Relaxed structures: I4/mmm Ba2PbO4(001) on F-43m NbRuSb(100)

2 cells of Ba2PbO4(001) on 2 of NbRuSb(100), with [110] along [001]; the film is strained by +0.9% and +0.9% in the plane and −0.4% along its normal. The learned potential PET-MAD placed the film on the substrate, for up to three pairs of terminations. DFT then relaxed up to 6 Å on each side of the interface, with the rest of the substrate held and the rest of the film rigid, and the same atoms of each slab alone.

The interface (12 Ba, 16 Nb, 24 O, 6 Pb, 16 Ru and 16 Sb atoms), relaxed in r2SCAN+rVV10:
90
Lattice="4.3486 4.3486 0 -4.3486 4.3486 0 0 0 57.6" pbc="T T F"
Ru 2.177 4.357 7.149
Sb -4.099 4.355 8.177
Sb -0.246 4.354 8.176
Nb 2.177 2.331 8.464
Nb 2.175 6.369 8.466
Ru 0.002 2.178 9.888
Ru 0.001 6.526 9.888
Sb 2.177 2.184 11.44
Nb -4.333 4.349 11.389
Nb -0.014 4.35 11.389
Sb 2.178 6.516 11.44
Ru -2.174 4.349 12.94
Ru 2.174 4.349 12.94
Sb 0 0 14.478
Nb -2.174 2.174 14.478
Nb 2.174 2.174 14.478
Sb 0 4.349 14.478
Ru 0 2.174 16.015
Ru 0 6.523 16.015
Nb 0 0 17.552
Sb -2.174 2.174 17.552
Sb 2.174 2.174 17.552
Nb 0 4.349 17.552
Ru -2.174 4.349 19.09
Ru 2.174 4.349 19.09
Sb 0 0 20.627
Nb -2.174 2.174 20.627
Nb 2.174 2.174 20.627
Sb 0 4.349 20.627
Ru 0 2.174 22.165
Ru 0 6.523 22.165
Nb 0 0 23.702
Sb -2.174 2.174 23.702
Sb 2.174 2.174 23.702
Nb 0 4.349 23.702
Ru -2.174 4.349 25.24
Ru 2.174 4.349 25.24
Nb 2.172 2.177 26.797
Sb -4.345 4.348 26.754
Sb -0.006 4.348 26.754
Nb 2.172 6.519 26.796
Ru -0.008 2.174 28.315
Ru -0.006 6.521 28.315
Nb 0.078 4.345 29.819
Nb 4.256 4.345 29.82
Sb 2.166 2.218 29.941
Sb 2.165 6.471 29.937
Ru -2.186 4.34 31.36
O -4.236 4.34 31.719
O -0.144 4.341 31.722
Ba -0.067 2.159 33.14
Ba -0.008 6.515 33.141
O 2.135 2.303 34.661
Pb -2.215 4.353 34.905
O 0.038 4.352 35.034
O 4.223 4.361 35.007
O 2.126 6.435 35.067
Pb 2.131 4.333 35.254
Ba 0.048 2.135 36.991
Ba -0.135 6.492 36.992
O -2.229 4.589 37.12
O 2.144 4.039 37.334
O -0.048 2.157 39.525
O -0.048 6.505 39.525
Ba -2.22 4.331 39.776
Ba 2.128 4.331 39.776
Pb -0.047 2.157 41.677
O 2.128 2.155 41.678
O -0.043 4.331 41.676
O 4.305 4.331 41.676
Pb -0.046 6.505 41.677
O 2.128 6.504 41.678
Ba -2.22 4.331 43.578
Ba 2.128 4.331 43.578
O -0.047 2.157 43.83
O -0.047 6.505 43.83
O -2.223 4.338 46.118
O 2.126 4.338 46.118
Ba -0.053 2.152 46.358
Ba -0.053 6.501 46.358
O 2.122 2.158 48.274
Pb -2.223 4.332 48.265
O -0.049 4.328 48.275
Pb 2.126 4.332 48.265
O 4.3 4.328 48.275
O 2.122 6.507 48.274
Ba -0.047 2.154 50.152
Ba -0.047 6.503 50.152
O -2.228 4.335 50.384
O 2.121 4.335 50.384

The strained slab of I4/mmm Ba2PbO4(001) alone (12 Ba, 24 O and 6 Pb atoms), relaxed in r2SCAN+rVV10:
42
Lattice="4.3486 4.3486 0 -4.3486 4.3486 0 0 0 30.72" pbc="T T F"
O -2.294 3.933 6.669
O 2.063 4.691 6.668
Ba -0.269 2.135 6.881
Ba 0.052 6.484 6.88
O 2.082 2.137 8.452
O -0.113 4.289 8.739
Pb -2.288 4.315 8.756
Pb 2.061 4.307 8.756
O 4.236 4.334 8.751
O 2.041 6.486 9.054
Ba -0.035 2.141 10.659
Ba -0.203 6.485 10.659
O 2.057 4.051 10.893
O -2.28 4.57 10.893
O -0.116 2.14 13.189
O -0.116 6.489 13.189
Ba -2.289 4.314 13.44
Ba 2.06 4.314 13.44
Pb -0.115 2.14 15.341
O 2.06 2.139 15.342
O -0.112 4.314 15.34
O 4.237 4.314 15.34
Pb -0.115 6.489 15.341
O 2.06 6.487 15.342
Ba -2.289 4.314 17.242
Ba 2.06 4.314 17.242
O -0.116 2.14 17.494
O -0.116 6.489 17.494
O -2.291 4.321 19.782
O 2.058 4.321 19.782
Ba -0.122 2.136 20.022
Ba -0.122 6.484 20.022
O 2.054 2.141 21.938
Pb -2.291 4.316 21.929
O -0.117 4.311 21.939
Pb 2.058 4.316 21.929
O 4.231 4.311 21.939
O 2.054 6.49 21.938
Ba -0.115 2.137 23.816
Ba -0.115 6.486 23.816
O -2.296 4.318 24.048
O 2.053 4.318 24.048
